Relaxed structures: Fm-3m Rh(110) on Pmc21 AlGaN2(100) [wurtzite (11-20)]

8 cells of Rh(110) on 3 of AlGaN2(100), with [1-10] along [010]; the film is strained by +1.3% and +0.6% in the plane and −0.3% along its normal. The learned potential PET-MAD placed the film on the substrate, for up to three pairs of terminations. DFT then relaxed up to 6 Å on each side of the interface, with the rest of the substrate held and the rest of the film rigid, and the same atoms of each slab alone.

The interface (Al36Ga36N72Rh72), relaxed in r2SCAN+rVV10:
216
Lattice="0 5.4351 0 -15.2632 0 0 0 0 43.2" pbc="T T F"
N -14.648 0.947 6.79
N -9.56 0.947 6.79
N -4.472 0.947 6.79
N -12.105 4.485 6.79
N -7.017 4.485 6.79
N -1.93 4.485 6.79
Ga -12.839 0.736 6.97
Ga -7.752 0.736 6.97
Ga -2.664 0.736 6.97
Ga -10.296 4.695 6.97
Ga -5.208 4.695 6.97
Ga -0.12 4.695 6.97
Al -15.259 1.836 8.298
N -12.06 1.845 8.323
Al -10.171 1.836 8.298
N -6.972 1.845 8.323
Al -5.084 1.836 8.298
N -1.884 1.845 8.323
N -14.607 3.588 8.324
Al -12.718 3.597 8.297
N -9.519 3.588 8.324
Al -7.631 3.597 8.297
N -4.431 3.588 8.324
Al -2.543 3.597 8.297
Ga -12.723 0.906 9.923
Ga -7.635 0.906 9.923
Ga -2.547 0.906 9.923
N -14.685 0.953 9.9
N -9.597 0.953 9.9
N -4.509 0.953 9.9
N -12.142 4.481 9.899
Ga -10.18 4.528 9.924
N -7.054 4.481 9.899
Ga -5.092 4.528 9.924
N -1.966 4.481 9.899
Ga -0.004 4.528 9.924
N -12.069 1.85 11.473
Al -10.177 1.818 11.474
N -6.981 1.85 11.473
Al -5.09 1.818 11.474
N -1.894 1.85 11.473
Al -0.002 1.818 11.474
N -14.614 3.585 11.473
Al -12.722 3.617 11.474
N -9.526 3.585 11.473
Al -7.634 3.617 11.474
N -4.438 3.585 11.473
Al -2.546 3.617 11.474
N -14.683 0.944 13.042
Ga -12.722 0.915 13.042
N -9.595 0.944 13.042
Ga -7.634 0.915 13.042
N -4.507 0.944 13.042
Ga -2.546 0.915 13.042
N -12.139 4.491 13.042
Ga -10.178 4.52 13.042
N -7.051 4.491 13.042
Ga -5.09 4.52 13.042
N -1.963 4.491 13.042
Ga -0.002 4.52 13.042
Al -10.176 1.816 14.613
Al -5.088 1.816 14.613
Al 0 1.816 14.613
N -12.064 1.854 14.613
N -6.976 1.854 14.613
N -1.889 1.854 14.613
N -14.608 3.581 14.613
Al -12.72 3.619 14.613
N -9.52 3.581 14.613
Al -7.632 3.619 14.613
N -4.433 3.581 14.613
Al -2.544 3.619 14.613
N -14.683 0.944 16.184
Ga -12.722 0.915 16.184
N -9.595 0.944 16.184
Ga -7.634 0.915 16.184
N -4.507 0.944 16.184
Ga -2.546 0.915 16.184
N -12.139 4.491 16.184
Ga -10.178 4.52 16.184
N -7.051 4.491 16.184
Ga -5.09 4.52 16.184
N -1.963 4.491 16.184
Ga -0.002 4.52 16.184
Al -10.176 1.816 17.755
Al -5.088 1.816 17.755
Al 0 1.816 17.755
N -12.064 1.854 17.755
N -6.976 1.854 17.755
N -1.889 1.854 17.755
N -14.608 3.581 17.755
Al -12.72 3.619 17.755
N -9.52 3.581 17.755
Al -7.632 3.619 17.755
N -4.433 3.581 17.755
Al -2.544 3.619 17.755
N -14.681 0.938 19.319
Ga -12.722 0.91 19.333
N -9.593 0.941 19.312
Ga -7.633 0.915 19.317
N -4.507 0.95 19.334
Ga -2.551 0.912 19.317
N -12.139 4.485 19.334
Ga -10.183 4.523 19.317
N -7.049 4.498 19.319
Ga -5.09 4.525 19.333
N -1.961 4.495 19.312
Ga -0.002 4.519 19.317
N -12.074 1.827 20.922
Al -10.183 1.827 20.861
Al -5.093 1.836 20.905
N -1.901 1.841 20.893
Al -0.007 1.816 20.876
N -6.98 1.857 20.881
N -14.611 3.578 20.881
Al -12.725 3.599 20.905
N -9.532 3.594 20.893
Al -7.639 3.619 20.876
N -4.442 3.608 20.922
Al -2.551 3.608 20.861
N -14.686 0.941 22.447
N -9.55 0.943 22.403
Ga -7.607 0.897 22.449
Ga -15.239 4.538 22.449
N -7.055 4.494 22.447
N -1.918 4.492 22.403
Ga -12.733 0.877 22.529
Ga -2.587 0.873 22.457
N -4.526 0.967 22.49
N -12.158 4.468 22.49
Ga -10.218 4.562 22.457
Ga -5.101 4.558 22.529
Al -10.154 1.91 23.84
Al -2.522 3.525 23.84
Al -0.102 1.833 23.946
N -6.932 1.904 23.94
N -14.563 3.532 23.94
Al -7.734 3.602 23.946
N -11.985 1.799 24.031
N -1.959 1.787 24.013
N -9.59 3.649 24.013
N -4.353 3.636 24.031
Al -5.046 1.908 24.072
Al -12.677 3.527 24.072
Rh -3.139 1.383 25.834
Rh -10.771 4.052 25.834
Rh -7.061 1.406 25.92
Rh -14.693 4.029 25.92
Rh -11.011 1.303 25.967
Rh -3.379 4.132 25.967
Rh -14.631 1.205 26.105
Rh -6.999 4.229 26.105
Rh -8.975 0.025 27.203
Rh -5.135 0.103 27.235
Rh -12.797 2.7 27.225
Rh -8.961 2.717 27.205
Rh -5.165 2.734 27.225
Rh -1.33 2.717 27.205
Rh -12.767 5.332 27.235
Rh -1.344 5.41 27.203
Rh -10.906 1.347 28.544
Rh -3.212 1.376 28.511
Rh -10.843 4.058 28.511
Rh -3.274 4.088 28.544
Rh -7.078 1.365 28.554
Rh -14.71 4.07 28.554
Rh -14.701 1.38 28.652
Rh -7.07 4.055 28.652
Rh -8.985 0 29.901
Rh -5.147 0.009 29.904
Rh -1.354 0 29.901
Rh -12.782 2.725 29.91
Rh -8.984 2.708 29.906
Rh -5.15 2.71 29.91
Rh -1.353 2.728 29.906
Rh -12.779 5.425 29.904
Rh -14.699 1.358 31.244
Rh -10.883 1.358 31.244
Rh -7.067 1.358 31.244
Rh -3.252 1.358 31.244
Rh -14.699 4.076 31.244
Rh -10.883 4.076 31.244
Rh -7.067 4.076 31.244
Rh -3.252 4.076 31.244
Rh -12.791 2.717 32.532
Rh -8.975 2.717 32.532
Rh -5.159 2.717 32.532
Rh -1.343 2.717 32.532
Rh -12.791 5.434 32.532
Rh -8.975 5.434 32.532
Rh -5.159 5.434 32.532
Rh -1.343 5.434 32.532
Rh -14.695 1.359 33.899
Rh -10.879 1.359 33.899
Rh -7.064 1.359 33.899
Rh -3.248 1.359 33.899
Rh -14.695 4.077 33.899
Rh -10.879 4.077 33.899
Rh -7.064 4.077 33.899
Rh -3.248 4.077 33.899
Rh -12.788 2.714 35.255
Rh -8.972 2.714 35.255
Rh -5.156 2.714 35.255
Rh -1.34 2.714 35.255
Rh -12.788 5.432 35.255
Rh -8.972 5.432 35.255
Rh -5.156 5.432 35.255
Rh -1.34 5.432 35.255
Rh -14.695 1.354 36.442
Rh -10.879 1.354 36.442
Rh -7.063 1.354 36.442
Rh -3.247 1.354 36.442
Rh -14.695 4.072 36.442
Rh -10.879 4.072 36.442
Rh -7.063 4.072 36.442
Rh -3.247 4.072 36.442

The strained slab of Fm-3m Rh(110) alone (Rh72), relaxed in r2SCAN+rVV10:
72
Lattice="0 5.4351 0 -15.2632 0 0 0 0 24" pbc="T T F"
Rh -14.734 1.359 6.794
Rh -10.918 1.359 6.794
Rh -7.102 1.359 6.794
Rh -3.287 1.359 6.794
Rh -14.734 4.077 6.794
Rh -10.918 4.077 6.794
Rh -7.102 4.077 6.794
Rh -3.287 4.077 6.794
Rh -12.826 0.001 7.999
Rh -9.01 0.001 7.999
Rh -5.195 0.001 7.999
Rh -1.379 0.001 7.999
Rh -12.826 2.718 7.999
Rh -9.01 2.718 7.999
Rh -5.195 2.718 7.999
Rh -1.379 2.718 7.999
Rh -14.734 1.36 9.334
Rh -10.918 1.36 9.334
Rh -7.103 1.36 9.334
Rh -3.287 1.36 9.334
Rh -14.734 4.077 9.334
Rh -10.918 4.077 9.334
Rh -7.103 4.077 9.334
Rh -3.287 4.077 9.334
Rh -12.826 0.001 10.698
Rh -9.011 0.001 10.698
Rh -5.195 0.001 10.698
Rh -1.379 0.001 10.698
Rh -12.826 2.719 10.698
Rh -9.011 2.719 10.698
Rh -5.195 2.719 10.698
Rh -1.379 2.719 10.698
Rh -14.735 1.36 12.011
Rh -10.919 1.36 12.011
Rh -7.103 1.36 12.011
Rh -3.287 1.36 12.011
Rh -14.735 4.077 12.011
Rh -10.919 4.077 12.011
Rh -7.103 4.077 12.011
Rh -3.287 4.077 12.011
Rh -12.827 0.001 13.299
Rh -9.011 0.001 13.299
Rh -5.195 0.001 13.299
Rh -1.379 0.001 13.299
Rh -12.827 2.718 13.299
Rh -9.011 2.718 13.299
Rh -5.195 2.718 13.299
Rh -1.379 2.718 13.299
Rh -14.731 1.361 14.666
Rh -10.915 1.361 14.666
Rh -7.099 1.361 14.666
Rh -3.284 1.361 14.666
Rh -14.731 4.078 14.666
Rh -10.915 4.078 14.666
Rh -7.099 4.078 14.666
Rh -3.284 4.078 14.666
Rh -12.824 2.716 16.021
Rh -9.008 2.716 16.021
Rh -5.192 2.716 16.021
Rh -1.376 2.716 16.021
Rh -12.824 5.433 16.021
Rh -9.008 5.433 16.021
Rh -5.192 5.433 16.021
Rh -1.376 5.433 16.021
Rh -14.73 1.356 17.209
Rh -10.915 1.356 17.209
Rh -7.099 1.356 17.209
Rh -3.283 1.356 17.209
Rh -14.73 4.073 17.209
Rh -10.915 4.073 17.209
Rh -7.099 4.073 17.209
Rh -3.283 4.073 17.209

The interface (Al36Ga36N72Rh72), relaxed in r2SCAN+rVV10:
216
Lattice="0 5.4351 0 -15.2632 0 0 0 0 43.2" pbc="T T F"
N -12.029 1.844 6.769
N -6.941 1.844 6.769
N -1.853 1.844 6.769
N -14.574 3.591 6.77
N -9.486 3.591 6.77
N -4.398 3.591 6.77
Al -10.269 1.993 6.981
Al -5.181 1.993 6.981
Al -0.094 1.993 6.981
Al -12.814 3.441 6.984
Al -7.726 3.441 6.984
Al -2.639 3.441 6.984
N -14.666 0.937 8.337
Ga -12.71 0.9 8.286
N -9.578 0.937 8.337
Ga -7.622 0.9 8.286
N -4.49 0.937 8.337
Ga -2.534 0.9 8.286
Ga -15.253 4.534 8.287
N -12.123 4.497 8.339
Ga -10.166 4.534 8.287
N -7.035 4.497 8.339
Ga -5.078 4.534 8.287
N -1.947 4.497 8.339
Al -15.261 1.819 9.928
N -12.069 1.841 9.903
Al -10.173 1.819 9.928
N -6.981 1.841 9.903
Al -5.085 1.819 9.928
N -1.893 1.841 9.903
N -14.613 3.593 9.903
Al -12.718 3.615 9.929
N -9.526 3.593 9.903
Al -7.63 3.615 9.929
N -4.438 3.593 9.903
Al -2.542 3.615 9.929
N -14.675 0.94 11.481
Ga -12.716 0.913 11.478
N -9.587 0.94 11.481
Ga -7.629 0.913 11.478
N -4.5 0.94 11.481
Ga -2.541 0.913 11.478
Ga -15.26 4.521 11.478
N -12.131 4.494 11.481
Ga -10.172 4.521 11.478
N -7.043 4.494 11.481
Ga -5.084 4.521 11.478
N -1.956 4.494 11.481
Al -10.176 1.816 13.046
Al -5.088 1.816 13.046
Al 0 1.816 13.046
N -12.064 1.854 13.046
N -6.976 1.854 13.046
N -1.889 1.854 13.046
N -14.608 3.581 13.046
Al -12.72 3.619 13.046
N -9.52 3.581 13.046
Al -7.632 3.619 13.046
N -4.433 3.581 13.046
Al -2.544 3.619 13.046
N -14.683 0.944 14.617
Ga -12.722 0.915 14.617
N -9.595 0.944 14.617
Ga -7.634 0.915 14.617
N -4.507 0.944 14.617
Ga -2.546 0.915 14.617
N -12.139 4.491 14.617
Ga -10.178 4.52 14.617
N -7.051 4.491 14.617
Ga -5.09 4.52 14.617
N -1.963 4.491 14.617
Ga -0.002 4.52 14.617
Al -10.176 1.816 16.188
Al -5.088 1.816 16.188
Al 0 1.816 16.188
N -12.064 1.854 16.188
N -6.976 1.854 16.188
N -1.889 1.854 16.188
N -14.608 3.581 16.188
Al -12.72 3.619 16.188
N -9.52 3.581 16.188
Al -7.632 3.619 16.188
N -4.433 3.581 16.188
Al -2.544 3.619 16.188
N -14.683 0.944 17.758
Ga -12.722 0.915 17.758
N -9.595 0.944 17.758
Ga -7.634 0.915 17.758
N -4.507 0.944 17.758
Ga -2.546 0.915 17.758
N -12.139 4.491 17.758
Ga -10.178 4.52 17.758
N -7.051 4.491 17.758
Ga -5.09 4.52 17.758
N -1.963 4.491 17.758
Ga -0.002 4.52 17.758
N -12.074 1.842 19.34
Al -10.185 1.816 19.324
Al -5.093 1.822 19.339
Al -0.003 1.818 19.321
N -6.984 1.85 19.328
N -1.895 1.853 19.319
N -14.616 3.585 19.328
Al -12.725 3.613 19.338
N -9.527 3.582 19.32
Al -7.634 3.617 19.321
N -4.442 3.593 19.34
Al -2.553 3.619 19.324
N -14.687 0.938 20.881
Ga -12.736 0.896 20.914
N -9.61 0.944 20.897
Ga -7.649 0.908 20.885
Ga -2.565 0.907 20.865
N -4.517 0.962 20.924
N -12.149 4.472 20.924
Ga -10.197 4.528 20.866
N -7.055 4.497 20.881
Ga -5.104 4.539 20.915
N -1.979 4.491 20.897
Ga -0.018 4.527 20.885
Al -15.239 1.836 22.446
N -1.854 1.872 22.405
N -9.486 3.562 22.405
Al -7.608 3.599 22.446
N -12.108 1.832 22.497
Al -10.234 1.842 22.456
N -6.988 1.843 22.456
Al -5.104 1.841 22.532
N -14.619 3.592 22.456
Al -12.736 3.594 22.532
N -4.476 3.602 22.497
Al -2.602 3.593 22.456
Ga -2.509 0.856 23.846
Ga -10.14 4.578 23.846
N -14.635 0.884 23.932
N -7.003 4.551 23.932
Ga -7.758 0.915 23.961
N -9.677 0.973 23.994
N -4.424 0.986 24.04
N -12.055 4.448 24.041
N -2.045 4.462 23.994
Ga -0.126 4.52 23.961
Ga -12.67 0.846 24.12
Ga -5.039 4.589 24.121
Rh -10.803 1.344 25.843
Rh -3.171 4.088 25.843
Rh -14.696 1.33 25.917
Rh -7.064 4.102 25.917
Rh -3.405 1.401 25.98
Rh -11.037 4.031 25.98
Rh -6.996 1.487 26.124
Rh -14.629 3.944 26.124
Rh -8.986 2.74 27.204
Rh -1.354 2.692 27.204
Rh -8.977 5.433 27.208
Rh -1.345 5.434 27.208
Rh -5.179 0.005 27.254
Rh -12.781 2.622 27.26
Rh -5.15 2.81 27.26
Rh -12.811 5.426 27.253
Rh -10.852 1.342 28.523
Rh -3.22 4.089 28.523
Rh -14.727 1.349 28.562
Rh -3.287 1.367 28.553
Rh -10.919 4.064 28.553
Rh -7.096 4.083 28.562
Rh -7.088 1.34 28.661
Rh -14.719 4.092 28.661
Rh -12.798 0.004 29.925
Rh -1.367 0.007 29.918
Rh -12.793 2.705 29.919
Rh -9 2.718 29.912
Rh -5.162 2.727 29.919
Rh -1.369 2.714 29.912
Rh -8.998 5.425 29.918
Rh -5.166 5.428 29.925
Rh -14.714 1.357 31.256
Rh -10.898 1.357 31.256
Rh -7.082 1.357 31.256
Rh -3.267 1.357 31.256
Rh -14.714 4.074 31.256
Rh -10.898 4.074 31.256
Rh -7.082 4.074 31.256
Rh -3.267 4.074 31.256
Rh -12.806 2.715 32.545
Rh -8.99 2.715 32.545
Rh -5.174 2.715 32.545
Rh -1.359 2.715 32.545
Rh -12.806 5.433 32.545
Rh -8.99 5.433 32.545
Rh -5.174 5.433 32.545
Rh -1.359 5.433 32.545
Rh -14.71 1.358 33.912
Rh -10.894 1.358 33.912
Rh -7.079 1.358 33.912
Rh -3.263 1.358 33.912
Rh -14.71 4.075 33.912
Rh -10.894 4.075 33.912
Rh -7.079 4.075 33.912
Rh -3.263 4.075 33.912
Rh -12.803 2.713 35.267
Rh -8.987 2.713 35.267
Rh -5.171 2.713 35.267
Rh -1.355 2.713 35.267
Rh -12.803 5.43 35.267
Rh -8.987 5.43 35.267
Rh -5.171 5.43 35.267
Rh -1.355 5.43 35.267
Rh -14.71 1.353 36.455
Rh -10.894 1.353 36.455
Rh -7.078 1.353 36.455
Rh -3.262 1.353 36.455
Rh -14.71 4.07 36.455
Rh -10.894 4.07 36.455
Rh -7.078 4.07 36.455
Rh -3.262 4.07 36.455
